Relaxed point defects in ScInS3 (Cmc21)

Each is one defect in a periodic cell, named by the atoms that it adds and removes. Nearby atoms may have rearranged, and its site needn't be the most stable one. Unless it was free, the lattice is the bulk crystal's, which may come from another functional.

S in place of one Sc atom (In10S31Sc9, charge -1), loosely relaxed in r2SCAN+rVV10:
50
Lattice="7.7381 0 -6.3318 5.8036 9.5025 0 5.8036 -9.5025 6.3318" pbc="T T T"
S 10.185 1.8 -5.094
S 7.72 -1.078 -4.801
S 11.64 5.228 -4.631
Sc 9.644 6.298 -3.19
Sc 13.541 6.336 -3.193
In 13.465 2.029 -2.803
In 5.843 2.158 -2.82
In 9.75 2.169 -2.815
S 5.804 -2.005 -2.02
S 9.656 -1.97 -2.041
S 13.546 -2.04 -2.027
S 7.743 7.582 -2.034
S 3.884 1.198 -1.698
S 7.784 1.202 -1.692
S 11.296 -5.08 -1.599
S 15.418 1.155 -1.597
S 11.603 1.121 -1.518
S 5.874 4.321 -1.497
S 9.729 4.338 -1.455
S 13.42 4.296 -1.528
Sc 9.515 -6.169 -0.107
Sc 3.942 3.227 0.035
Sc 11.591 3.204 0.04
Sc 7.791 3.267 -0.025
S 13.199 -6.987 0.222
In 13.559 -2.41 0.345
In 17.429 -2.124 0.35
In 5.857 -2.144 0.373
In 9.704 -2.11 0.36
In 7.758 7.528 0.363
S 11.409 -7.644 1.05
S 5.948 2.053 1.147
S 9.674 2.007 1.189
S 13.525 2.079 1.281
S 7.777 -1.153 1.537
S 11.688 -1.206 1.472
S 15.44 -1.216 1.458
S 3.948 -1.137 1.52
S 7.711 5.297 1.595
S 5.82 -4.32 1.711
S 9.692 -4.31 1.67
S 13.556 -4.409 1.837
Sc 3.848 -3.203 3.122
Sc 11.678 -3.219 3.138
Sc 7.778 -3.231 3.196
In 9.564 2.258 3.58
In 7.712 -7.153 3.693
S 9.737 -1.981 4.287
S 7.858 -5.061 4.933
S 11.493 1.191 4.91

S in place of one Sc atom (In10S31Sc9, charge -3), loosely relaxed in r2SCAN+rVV10:
50
Lattice="7.7381 0 -6.3318 5.8036 9.5025 0 5.8036 -9.5025 6.3318" pbc="T T T"
S 9.712 2.019 -5.121
S 7.724 -1.068 -4.779
S 11.657 5.231 -4.626
Sc 9.678 6.277 -3.171
Sc 13.593 6.3 -3.184
In 9.743 2.149 -2.779
In 13.595 2.145 -2.734
In 5.802 2.108 -2.604
S 9.682 -1.917 -2.073
S 13.614 -2.053 -2.045
S 5.858 -1.982 -2.043
S 7.796 7.512 -2.023
S 11.244 -5.017 -1.878
S 15.509 1.114 -1.64
S 11.664 1.165 -1.57
S 3.841 1.126 -1.507
S 7.819 1.214 -1.533
S 9.738 4.339 -1.454
S 13.542 4.35 -1.475
S 5.83 4.323 -1.438
Sc 9.826 -6.303 -0.026
Sc 11.655 3.215 0.047
Sc 7.814 3.306 0.033
Sc 3.768 3.199 0.067
S 12.207 -6.628 0.255
In 13.556 -2.44 0.327
In 9.752 -2.164 0.324
In 17.443 -2.114 0.366
In 5.894 -2.028 0.351
In 7.77 7.662 0.355
S 5.862 2.161 1.2
S 9.695 2.174 1.238
S 13.582 2.181 1.221
S 11.252 -8.015 1.411
S 11.71 -1.227 1.436
S 15.427 -1.254 1.455
S 7.852 -1.152 1.528
S 3.972 -0.993 1.487
S 7.737 5.415 1.521
S 5.834 -4.216 1.619
S 9.756 -4.303 1.67
S 13.62 -4.372 1.879
Sc 3.896 -3.116 3.048
Sc 11.714 -3.248 3.136
Sc 7.806 -3.308 3.159
In 7.67 -7.385 3.664
In 9.822 2.157 3.732
S 9.731 -2.084 4.307
S 11.647 0.697 4.282
S 7.829 -5.172 4.814

S in place of one Sc atom (In10S31Sc9, charge -2, atomic moments summing to 0.7 μB), loosely relaxed in r2SCAN+rVV10:
50
Lattice="7.7381 0 -6.3318 5.8036 9.5025 0 5.8036 -9.5025 6.3318" pbc="T T T"
S 9.758 1.994 -5.115
S 7.707 -1.09 -4.814
S 11.656 5.205 -4.606
Sc 9.651 6.266 -3.193
Sc 13.583 6.313 -3.179
In 9.757 2.15 -2.779
In 13.579 2.13 -2.746
In 5.817 2.034 -2.519
S 5.832 -1.996 -2.051
S 13.607 -2.024 -2.055
S 9.685 -1.92 -2.073
S 7.764 7.535 -2.046
S 11.332 -5.011 -1.786
S 15.534 1.141 -1.652
S 11.669 1.165 -1.558
S 3.792 1.114 -1.517
S 7.852 1.176 -1.524
S 5.843 4.301 -1.46
S 9.738 4.345 -1.46
S 13.583 4.334 -1.477
Sc 9.852 -6.31 -0.038
Sc 11.685 3.248 0.017
Sc 7.807 3.31 0.017
Sc 3.788 3.198 0.078
S 12.353 -6.874 0.326
In 13.539 -2.383 0.318
In 17.439 -2.182 0.337
In 9.745 -2.125 0.325
In 5.875 -2.043 0.346
In 7.765 7.608 0.343
S 9.715 2.1 1.148
S 5.879 2.135 1.188
S 13.583 2.159 1.226
S 15.445 -1.266 1.44
S 11.15 -8.011 1.472
S 7.829 -1.152 1.522
S 11.697 -1.187 1.464
S 3.952 -1.016 1.48
S 9.76 -4.303 1.63
S 5.836 -4.233 1.635
S 7.741 5.374 1.554
S 13.582 -4.372 1.807
Sc 11.702 -3.255 3.115
Sc 3.894 -3.116 3.06
Sc 7.808 -3.278 3.158
In 9.719 2.245 3.559
In 7.68 -7.285 3.657
S 9.749 -2.041 4.279
S 11.564 0.987 4.542
S 7.874 -5.117 4.84

S in place of one In atom (In9S31Sc10, charge +3), loosely relaxed in r2SCAN+rVV10:
50
Lattice="7.7381 0 -6.3318 5.8036 9.5025 0 5.8036 -9.5025 6.3318" pbc="T T T"
S 9.621 2.15 -5.125
S 7.647 -1.085 -4.798
S 11.549 5.25 -4.656
Sc 13.498 6.315 -3.164
Sc 9.713 6.227 -3.039
In 13.523 2.174 -2.76
In 5.811 2.025 -2.748
In 9.678 1.987 -2.727
S 9.669 -1.942 -2.063
S 5.756 -1.976 -2.013
S 7.764 7.449 -1.989
S 3.85 1.112 -1.599
S 7.728 1.098 -1.552
S 15.453 1.134 -1.626
S 11.648 1.162 -1.555
S 11.599 -5.208 -1.499
S 13.549 -2.078 -1.516
S 5.823 4.279 -1.483
S 9.642 4.271 -1.485
S 13.551 4.374 -1.445
Sc 13.532 -6.385 -0.14
Sc 9.671 -6.325 -0.036
Sc 3.863 3.176 0.015
Sc 7.747 3.182 0.024
Sc 11.618 3.274 0.018
In 9.61 -2.225 0.294
In 17.491 -2.212 0.264
In 5.798 -1.988 0.416
In 7.743 7.528 0.431
S 13.559 -2.206 0.451
S 9.714 2.019 1.144
S 13.545 2.068 1.149
S 11.63 -7.404 1.182
S 5.797 2.04 1.178
S 11.961 -1.241 1.267
S 15.163 -1.239 1.264
S 13.562 -4.101 1.444
S 7.811 -1.157 1.602
S 9.781 -4.29 1.69
S 3.891 -1.107 1.685
S 7.67 5.256 1.661
S 5.809 -4.198 1.76
Sc 3.723 -3.323 3.105
Sc 7.871 -3.328 3.103
Sc 11.641 -3.278 3.277
In 7.759 -7.4 3.536
In 9.645 2.072 3.533
S 9.726 -1.956 4.215
S 11.613 1.095 4.653
S 7.758 -5.194 4.845

S in place of one In atom (In9S31Sc10, charge +1), loosely relaxed in r2SCAN+rVV10:
50
Lattice="7.7381 0 -6.3318 5.8036 9.5025 0 5.8036 -9.5025 6.3318" pbc="T T T"
S 9.674 1.947 -5.157
S 7.61 -1.169 -4.859
S 11.564 5.164 -4.603
Sc 13.48 6.316 -3.166
Sc 9.58 6.164 -3.123
In 5.812 2.242 -2.787
In 9.664 2.187 -2.758
In 13.521 2.183 -2.738
S 5.715 -1.997 -2.071
S 9.643 -1.936 -2.082
S 7.764 7.561 -2.036
S 13.555 -1.763 -1.899
S 3.873 1.207 -1.65
S 7.718 1.214 -1.619
S 11.598 1.215 -1.577
S 15.483 1.2 -1.626
S 11.625 -5.081 -1.393
S 9.699 4.341 -1.352
S 13.552 4.377 -1.422
S 5.766 4.361 -1.334
Sc 9.666 -6.308 0.021
S 13.561 -2.45 0.022
Sc 13.533 -6.268 0.118
Sc 3.855 3.158 0.057
Sc 7.752 3.208 0.056
Sc 11.628 3.257 0.065
In 17.417 -2.319 0.23
In 9.71 -2.299 0.281
In 5.827 -2.04 0.342
In 7.727 7.48 0.382
S 15.099 -1.462 1.077
S 12.038 -1.45 1.087
S 11.563 -7.552 1.153
S 5.817 2.015 1.2
S 9.705 2.041 1.215
S 13.542 2.049 1.205
S 7.851 -1.173 1.489
S 3.902 -1.115 1.575
S 9.72 -4.344 1.745
S 5.825 -4.212 1.747
S 7.717 5.256 1.695
S 13.541 -4.673 2.095
Sc 3.804 -3.225 3.128
Sc 7.827 -3.217 3.148
Sc 11.739 -3.332 3.211
In 7.722 -7.281 3.602
In 9.689 2.214 3.607
S 9.772 -1.954 4.188
S 11.612 1.217 4.749
S 7.715 -5.082 4.95

Sc in place of one S atom (In10S29Sc11, charge +1), loosely relaxed in r2SCAN+rVV10:
50
Lattice="7.7381 0 -6.3318 5.8036 9.5025 0 5.8036 -9.5025 6.3318" pbc="T T T"
S 9.59 2.536 -4.852
S 7.848 -1.078 -4.84
S 11.679 5.318 -4.684
In 5.511 0.522 -3.379
Sc 7.776 3.406 -3.193
Sc 13.585 6.277 -3.238
In 9.752 0.569 -3.131
Sc 9.835 6.371 -3.093
In 13.576 2.146 -2.754
S 7.722 7.459 -2.138
S 5.897 -1.957 -1.955
S 9.652 -1.869 -2.007
S 13.505 -2.137 -1.769
S 7.71 1.351 -1.833
S 11.636 1.211 -1.61
S 11.596 -5.144 -1.547
S 15.516 1.248 -1.504
S 5.955 4.388 -1.524
S 9.55 4.389 -1.525
S 13.566 4.389 -1.503
S 3.775 1.182 -1.439
Sc 13.582 -6.26 -0.235
Sc 3.973 3.289 -0.141
Sc 11.544 3.333 -0.124
Sc 7.759 3.217 0.049
Sc 9.7 -6.105 0.05
In 7.74 7.224 0.248
In 17.346 -1.97 0.428
In 5.833 -1.788 0.468
In 9.716 -1.802 0.468
In 13.534 -3.099 0.636
S 9.732 2.054 1.119
S 13.533 2.223 1.137
S 5.804 2.07 1.165
S 11.798 -6.655 1.477
S 11.84 -1.29 1.503
S 15.301 -1.271 1.541
S 3.711 -1.032 1.546
S 5.752 -4.079 1.584
S 9.524 -4.061 1.659
S 7.742 -0.884 1.654
S 7.789 5.195 1.744
Sc 3.96 -3.132 3.19
Sc 7.617 -3.078 3.191
Sc 11.353 -3.078 3.261
In 7.802 -7.393 3.532
In 9.648 2.12 3.523
S 9.572 -1.832 4.367
S 11.611 1.157 4.682
S 7.808 -5.14 4.798

Sc in place of one S atom (In10S29Sc11, charge +3), loosely relaxed in r2SCAN+rVV10:
50
Lattice="7.7381 0 -6.3318 5.8036 9.5025 0 5.8036 -9.5025 6.3318" pbc="T T T"
In 11.747 7.502 -5.808
S 9.672 1.934 -5.144
S 7.968 -1.226 -4.797
S 11.663 5.197 -4.64
Sc 13.676 6.262 -3.176
Sc 9.867 6.008 -3.116
In 5.831 1.955 -2.804
In 13.516 2.035 -2.759
In 9.631 1.852 -2.732
S 5.829 -2.152 -1.967
S 13.435 -1.955 -1.95
S 9.756 -2.077 -1.912
S 3.562 1.374 -1.922
S 15.484 1.076 -1.59
S 7.671 0.991 -1.541
S 11.618 1.052 -1.544
S 11.688 -5.271 -1.439
S 5.782 4.143 -1.428
S 9.604 4.147 -1.449
S 13.568 4.226 -1.438
In 7.745 7.226 -0.192
Sc 9.759 -6.321 -0.084
Sc 11.551 3.177 -0.066
Sc 13.567 -6.324 0.128
Sc 7.698 3.097 0.117
Sc 3.837 3.153 0.084
In 13.527 -2.434 0.381
In 5.823 -2.125 0.441
In 9.606 -2.14 0.465
S 11.635 -7.592 1.116
S 9.703 1.889 1.143
S 5.719 1.887 1.169
S 13.571 1.919 1.186
S 3.773 -1.352 1.442
S 7.734 -1.087 1.609
S 11.706 -1.315 1.722
S 15.368 -1.325 1.71
S 7.741 5.085 1.718
S 9.615 -4.352 1.823
S 5.945 -4.448 1.852
S 13.517 -4.415 1.926
Sc 13.555 0.091 2.932
Sc 3.826 -3.294 3.087
In 7.541 -6.333 3.298
Sc 11.473 -3.442 3.302
Sc 7.714 -2.982 3.346
In 9.622 2.068 3.527
S 9.765 -1.94 4.439
S 11.858 1.338 4.437
S 7.737 -4.866 5.218

Sc in place of one S atom (In10S29Sc11, charge +5), relaxed in r2SCAN+rVV10:
50
Lattice="7.7381 0 -6.3318 5.8036 9.5025 0 5.8036 -9.5025 6.3318" pbc="T T T"
S 7.861 -1.102 -4.81
S 9.576 2.446 -4.837
S 11.577 5.331 -4.662
In 9.817 0.403 -3.19
Sc 13.602 6.25 -3.234
In 5.526 0.534 -3.118
Sc 7.762 3.144 -3.141
Sc 11.715 -3.214 -3.049
Sc 9.881 6.443 -3.014
In 13.535 2.296 -2.835
S 7.747 7.405 -2.142
S 9.684 -1.952 -1.97
S 5.951 -1.883 -1.915
S 7.72 1.153 -1.787
S 13.552 -2.266 -1.653
S 11.636 -5.362 -1.556
S 11.671 1.204 -1.609
S 5.946 4.274 -1.601
S 9.519 4.3 -1.604
S 3.784 1.086 -1.461
S 15.382 1.232 -1.515
S 13.52 4.418 -1.458
Sc 13.566 -6.591 -0.298
In 13.446 -0.299 -0.1
Sc 3.942 3.309 -0.144
Sc 11.443 3.395 -0.1
Sc 9.725 -6.084 0.02
Sc 7.7 3.261 0.115
In 7.778 7.247 0.257
In 17.401 -2.001 0.403
In 5.885 -1.777 0.541
In 9.704 -1.842 0.488
S 5.753 2.033 1.117
S 9.679 2.023 1.079
S 13.511 2.099 1.083
S 11.747 -7.015 1.494
S 5.764 -4.102 1.62
S 11.789 -1.22 1.565
S 3.736 -1.104 1.6
S 9.606 -4.131 1.681
S 7.788 -0.927 1.739
S 15.576 -0.937 1.657
S 7.785 5.214 1.754
Sc 7.653 -3.152 3.22
Sc 11.377 -3.094 3.282
In 7.761 -7.538 3.507
In 9.642 1.9 3.48
S 9.568 -1.879 4.365
S 11.598 0.904 4.622
S 7.709 -5.324 4.782

Sc in place of one S atom (In10S29Sc11, charge -3), relaxed in r2SCAN+rVV10:
50
Lattice="7.7381 0 -6.3318 5.8036 9.5025 0 5.8036 -9.5025 6.3318" pbc="T T T"
S 7.776 -1.052 -4.803
S 12.099 5.215 -4.734
S 9.495 3.37 -4.627
In 9.78 0.649 -3.351
In 5.549 0.492 -3.337
Sc 10.104 5.79 -3.34
Sc 13.762 6.404 -3.255
S 7.736 6.117 -2.966
Sc 7.707 3.58 -2.847
In 13.531 2.101 -2.619
S 5.837 -2.124 -2.031
S 9.732 -1.873 -1.972
S 13.47 -1.864 -2.004
S 7.701 1.464 -1.636
S 11.537 -5.025 -1.523
S 13.519 4.359 -1.455
S 11.653 1.177 -1.422
S 15.559 1.258 -1.415
S 3.618 1.169 -1.25
S 5.789 4.353 -1.25
S 9.657 4.366 -1.185
In 7.734 8.26 -0.618
Sc 13.534 -5.861 -0.083
Sc 9.673 -6.048 0.041
Sc 11.59 3.184 0.004
Sc 3.909 3.261 0.04
In 13.48 -2.97 0.348
In 17.542 -2.118 0.297
Sc 7.733 3.223 0.287
In 5.775 -2.151 0.383
In 9.69 -1.625 0.439
S 9.726 1.903 1.262
S 5.744 1.986 1.311
S 13.657 2.103 1.264
S 9.207 -4.003 1.431
S 15.452 -1.638 1.449
S 3.827 -1.148 1.41
S 7.616 -0.916 1.504
S 11.776 -1.41 1.587
S 11.721 -6.169 1.686
S 5.799 -4.298 1.756
S 7.826 5.145 1.889
Sc 11.179 -3.625 2.949
Sc 3.889 -3.045 3.031
Sc 7.572 -2.953 3.174
In 7.793 -7.222 3.647
In 9.629 2.282 3.618
S 9.719 -1.986 4.225
S 7.865 -4.998 4.815
S 5.786 -8.084 4.88

Sc in place of one S atom (In10S29Sc11, charge +2, atomic moments summing to 0.7 μB), loosely relaxed in r2SCAN+rVV10:
50
Lattice="7.7381 0 -6.3318 5.8036 9.5025 0 5.8036 -9.5025 6.3318" pbc="T T T"
S 9.579 2.512 -4.87
S 7.836 -1.06 -4.809
S 11.65 5.33 -4.691
In 5.541 0.505 -3.216
Sc 7.74 3.352 -3.209
Sc 13.593 6.262 -3.239
Sc 11.718 -3.138 -3.105
In 9.783 0.547 -3.138
Sc 9.817 6.41 -3.101
In 13.552 2.144 -2.764
S 7.728 7.5 -2.117
S 9.66 -1.892 -2.002
S 5.903 -1.931 -1.947
S 13.538 -2.123 -1.756
S 7.704 1.298 -1.832
S 11.626 1.206 -1.599
S 5.941 4.37 -1.561
S 9.514 4.365 -1.586
S 11.61 -5.152 -1.502
S 3.774 1.175 -1.504
S 15.494 1.251 -1.523
S 13.55 4.396 -1.508
Sc 13.574 -6.349 -0.26
Sc 3.97 3.312 -0.142
Sc 11.515 3.349 -0.138
Sc 9.671 -6.124 0.044
Sc 7.736 3.258 0.052
In 7.756 7.277 0.265
In 17.37 -1.973 0.41
In 5.849 -1.774 0.489
In 9.733 -1.823 0.47
In 13.548 -3.016 0.652
S 5.787 2.088 1.148
S 9.702 2.091 1.111
S 13.497 2.211 1.1
S 11.766 -6.903 1.454
S 11.843 -1.242 1.511
S 5.754 -4.071 1.583
S 15.445 -1.091 1.615
S 3.725 -1.017 1.573
S 9.584 -4.087 1.674
S 7.769 -0.895 1.664
S 7.788 5.227 1.727
Sc 7.635 -3.094 3.185
Sc 11.376 -3.032 3.269
In 7.774 -7.384 3.485
In 9.629 2.12 3.516
S 9.564 -1.822 4.361
S 11.605 1.117 4.632
S 7.78 -5.171 4.8

Sc in place of one S atom (In10S29Sc11, charge +4, atomic moments summing to 0.7 μB), relaxed in r2SCAN+rVV10:
50
Lattice="7.7381 0 -6.3318 5.8036 9.5025 0 5.8036 -9.5025 6.3318" pbc="T T T"
S 9.498 2.635 -4.857
S 7.863 -1.101 -4.831
S 11.609 5.32 -4.654
In 9.799 0.426 -3.22
Sc 13.643 6.261 -3.237
Sc 11.719 -3.187 -3.076
In 5.507 0.532 -3.101
Sc 7.694 3.189 -3.139
Sc 9.896 6.397 -3.023
In 13.527 2.274 -2.814
S 7.768 7.385 -2.144
S 9.704 -2.016 -1.957
S 5.962 -1.912 -1.94
S 7.65 1.202 -1.778
S 13.565 -2.268 -1.665
S 11.614 -5.342 -1.579
S 11.71 1.157 -1.559
S 5.904 4.312 -1.574
S 9.517 4.276 -1.591
S 15.4 1.228 -1.52
S 13.506 4.406 -1.46
S 3.766 1.083 -1.434
Sc 13.551 -6.51 -0.305
In 13.452 -0.297 -0.103
Sc 3.887 3.318 -0.106
Sc 11.455 3.348 -0.087
Sc 9.72 -6.083 0.009
Sc 7.672 3.25 0.104
In 7.814 7.277 0.262
In 17.423 -2.016 0.405
In 5.893 -1.884 0.516
In 9.729 -1.894 0.477
S 5.724 2.047 1.138
S 9.654 2.008 1.08
S 13.533 2.101 1.111
S 11.717 -7.023 1.48
S 5.794 -4.182 1.641
S 11.802 -1.24 1.566
S 3.803 -1.099 1.564
S 9.628 -4.152 1.706
S 7.794 -0.962 1.681
S 15.586 -0.959 1.666
S 7.807 5.218 1.732
Sc 7.653 -3.145 3.2
Sc 11.368 -3.068 3.31
In 7.774 -7.509 3.526
In 9.656 1.906 3.481
S 9.546 -1.854 4.369
S 11.611 0.944 4.647
S 7.726 -5.285 4.754

Sc in place of one S atom (In10S29Sc11, charge -2, atomic moments summing to 0.7 μB), relaxed in r2SCAN+rVV10:
50
Lattice="7.7381 0 -6.3318 5.8036 9.5025 0 5.8036 -9.5025 6.3318" pbc="T T T"
S 7.821 -1.016 -4.758
S 12.066 5.258 -4.78
S 9.548 3.123 -4.624
In 5.508 0.496 -3.37
Sc 10.122 5.828 -3.325
Sc 13.737 6.389 -3.247
In 9.726 0.618 -3.139
S 7.751 6.079 -2.999
Sc 7.732 3.552 -2.885
In 13.547 2.118 -2.659
S 5.824 -2.094 -2.003
S 9.707 -1.857 -1.952
S 13.455 -1.872 -1.986
S 7.727 1.411 -1.661
S 11.562 -5.033 -1.526
S 11.629 1.195 -1.487
S 13.516 4.361 -1.472
S 15.542 1.261 -1.422
S 3.621 1.136 -1.278
S 5.829 4.306 -1.27
S 9.663 4.345 -1.218
In 7.715 8.229 -0.627
Sc 13.575 -5.918 -0.091
Sc 9.678 -6.041 0.032
Sc 3.937 3.237 0.003
Sc 11.587 3.235 0.014
In 17.543 -2.028 0.316
Sc 7.766 3.261 0.284
In 13.521 -3.01 0.35
In 5.736 -1.974 0.421
In 9.681 -1.634 0.475
S 13.634 2.119 1.235
S 9.747 1.931 1.253
S 5.777 1.993 1.275
S 9.188 -4.008 1.441
S 15.448 -1.597 1.47
S 3.733 -1.063 1.486
S 11.791 -1.456 1.581
S 7.634 -0.874 1.562
S 11.736 -6.154 1.669
S 5.769 -4.201 1.693
S 7.815 5.167 1.886
Sc 11.176 -3.643 2.95
Sc 3.887 -3.047 3.049
Sc 7.564 -2.951 3.192
In 7.78 -7.268 3.625
In 9.626 2.266 3.617
S 9.729 -2.002 4.241
S 7.869 -5.04 4.799
S 5.778 -8.126 4.865

Sc in place of one S atom (In10S29Sc11, charge -4, atomic moments summing to 0.7 μB), loosely relaxed in r2SCAN+rVV10:
50
Lattice="7.7381 0 -6.3318 5.8036 9.5025 0 5.8036 -9.5025 6.3318" pbc="T T T"
S 7.769 -1.052 -4.8
S 12.138 5.2 -4.718
S 9.503 3.39 -4.625
In 9.789 0.668 -3.371
In 5.551 0.501 -3.331
Sc 10.118 5.743 -3.339
Sc 13.766 6.409 -3.25
S 7.738 6.144 -2.952
Sc 7.711 3.606 -2.837
In 13.534 2.114 -2.623
S 5.839 -2.131 -2.036
S 9.742 -1.861 -1.97
S 13.473 -1.867 -2.001
S 7.698 1.447 -1.668
S 11.54 -5.028 -1.529
S 11.658 1.176 -1.426
S 15.561 1.261 -1.415
S 13.531 4.366 -1.441
S 5.736 4.347 -1.277
S 3.61 1.158 -1.239
S 9.681 4.361 -1.19
In 7.737 8.25 -0.604
Sc 13.531 -5.866 -0.054
Sc 11.579 3.186 0.003
Sc 9.684 -6.052 0.053
Sc 3.887 3.273 0.056
Sc 7.71 3.247 0.233
In 17.563 -2.161 0.291
In 13.471 -2.969 0.358
In 5.778 -2.176 0.377
In 9.69 -1.594 0.441
S 9.708 1.894 1.254
S 5.751 1.984 1.314
S 13.65 2.119 1.279
S 9.215 -3.985 1.42
S 15.469 -1.676 1.432
S 3.84 -1.161 1.41
S 7.606 -0.925 1.508
S 11.776 -1.388 1.588
S 11.702 -6.169 1.697
S 5.799 -4.309 1.766
S 7.83 5.168 1.873
Sc 11.185 -3.624 2.944
Sc 3.888 -3.049 3.037
Sc 7.572 -2.969 3.175
In 9.623 2.29 3.603
In 7.79 -7.225 3.666
S 9.715 -1.985 4.219
S 7.85 -4.991 4.818
S 5.77 -8.083 4.883

In in place of one S atom (In11S29Sc10, charge +1), relaxed in r2SCAN+rVV10:
50
Lattice="7.7381 0 -6.3318 5.8036 9.5025 0 5.8036 -9.5025 6.3318" pbc="T T T"
S 9.746 1.981 -5.322
S 7.708 -1.114 -4.678
S 11.576 5.217 -4.633
Sc 9.646 6.337 -3.163
Sc 11.635 -3.189 -3.085
Sc 13.469 6.213 -3.149
In 6.278 2.372 -2.919
In 9.23 2.389 -2.942
In 13.389 2.037 -2.818
S 13.578 -2.042 -1.976
S 7.765 7.597 -1.983
S 5.844 -1.996 -1.92
S 9.587 -2.037 -1.915
S 4.212 1.306 -1.802
S 11.264 1.272 -1.803
S 15.397 1.1 -1.713
S 11.564 -5.22 -1.506
S 13.497 4.258 -1.489
S 5.877 4.443 -1.376
S 9.646 4.462 -1.383
In 7.779 0.094 -0.929
Sc 13.56 -6.346 -0.089
Sc 3.92 3.22 -0.064
Sc 11.546 3.172 -0.064
Sc 9.651 -6.38 -0.043
Sc 7.742 3.522 0.149
In 13.569 -2.098 0.427
In 17.407 -2.067 0.407
In 7.73 7.578 0.424
In 5.707 -2.371 0.462
In 9.758 -2.398 0.465
S 11.615 -7.517 1.026
S 9.561 2.015 1.077
S 13.482 1.971 1.079
S 5.892 2.059 1.099
S 7.74 -1.298 1.495
S 11.585 -1.172 1.536
S 3.924 -1.134 1.604
S 15.484 -1.096 1.584
S 13.558 -4.316 1.723
S 9.706 -4.466 1.809
S 5.763 -4.443 1.81
S 7.74 5.337 1.766
Sc 7.763 -3.315 3.225
Sc 11.653 -3.174 3.228
In 7.893 -7.47 3.486
In 9.64 2.063 3.508
S 9.666 -2.03 4.335
S 11.655 1.136 4.589
S 7.773 -5.253 4.828

In in place of one S atom (In11S29Sc10, charge +3), loosely relaxed in r2SCAN+rVV10:
50
Lattice="7.7381 0 -6.3318 5.8036 9.5025 0 5.8036 -9.5025 6.3318" pbc="T T T"
S 9.629 1.976 -5.229
S 7.695 -1.121 -4.695
S 11.56 5.23 -4.658
Sc 13.484 6.172 -3.211
Sc 9.625 6.369 -3.221
Sc 11.664 -3.139 -3.136
In 9.843 2.324 -2.899
In 13.568 2.015 -2.793
In 5.713 2.168 -2.828
S 9.551 -1.95 -1.977
S 13.616 -1.984 -2.039
S 5.876 -1.949 -1.98
S 7.742 7.497 -1.973
S 3.893 1.121 -1.587
S 11.556 1.141 -1.636
S 15.499 1.102 -1.622
S 11.567 -5.167 -1.499
S 5.879 4.251 -1.499
S 9.623 4.331 -1.488
S 13.525 4.258 -1.501
In 7.783 0.037 -1.443
Sc 9.668 -6.322 -0.025
Sc 13.508 -6.216 -0.044
Sc 3.876 3.225 -0.001
Sc 11.623 3.212 0.005
Sc 7.746 3.479 0.155
In 9.756 -2.262 0.429
In 5.725 -2.198 0.434
In 13.565 -2.017 0.373
In 17.386 -2.019 0.378
In 7.734 7.614 0.42
S 11.651 -7.506 1.138
S 7.756 -0.94 1.129
S 13.534 2.013 1.142
S 5.867 2.092 1.12
S 9.61 2.071 1.087
S 11.605 -1.123 1.542
S 3.902 -1.062 1.605
S 15.479 -1.058 1.572
S 9.66 -4.358 1.74
S 5.796 -4.309 1.743
S 13.558 -4.243 1.668
S 7.774 5.35 1.723
Sc 7.768 -3.309 3.244
Sc 11.639 -3.18 3.163
In 7.72 -7.482 3.545
In 9.657 2.102 3.513
S 9.674 -2.052 4.308
S 11.569 1.156 4.728
S 7.761 -5.245 4.84

In in place of one S atom (In11S29Sc10, charge +5), loosely relaxed in r2SCAN+rVV10:
50
Lattice="7.7381 0 -6.3318 5.8036 9.5025 0 5.8036 -9.5025 6.3318" pbc="T T T"
S 7.875 -1.133 -4.817
S 9.596 2.382 -4.84
S 11.552 5.335 -4.666
In 9.802 0.338 -3.203
In 7.807 3.243 -3.155
Sc 13.595 6.23 -3.239
In 5.535 0.513 -3.107
Sc 11.712 -3.246 -3.047
Sc 9.865 6.491 -3.038
In 13.537 2.297 -2.846
S 7.748 7.465 -2.142
S 9.685 -1.992 -1.957
S 5.956 -1.906 -1.907
S 7.721 1.155 -1.846
S 11.634 -5.381 -1.552
S 13.546 -2.295 -1.637
S 11.662 1.205 -1.63
S 9.529 4.406 -1.555
S 3.8 1.11 -1.455
S 15.377 1.233 -1.506
S 5.939 4.372 -1.548
S 13.52 4.407 -1.455
Sc 13.568 -6.596 -0.278
In 13.408 -0.286 -0.148
Sc 3.939 3.331 -0.144
Sc 11.454 3.377 -0.089
Sc 9.72 -6.071 0.031
Sc 7.694 3.242 0.076
In 7.78 7.187 0.246
In 17.397 -1.992 0.4
In 5.88 -1.799 0.545
In 9.698 -1.826 0.498
S 5.751 2.035 1.108
S 9.672 2.015 1.074
S 13.515 2.1 1.089
S 11.757 -7.045 1.506
S 5.77 -4.124 1.622
S 11.779 -1.169 1.562
S 3.731 -1.144 1.599
S 9.629 -4.12 1.687
S 7.77 -0.93 1.748
S 15.583 -0.913 1.651
S 7.781 5.174 1.761
Sc 7.654 -3.158 3.225
Sc 11.397 -3.057 3.274
In 7.765 -7.545 3.516
In 9.643 1.887 3.478
S 9.565 -1.872 4.361
S 11.599 0.907 4.634
S 7.7 -5.325 4.785
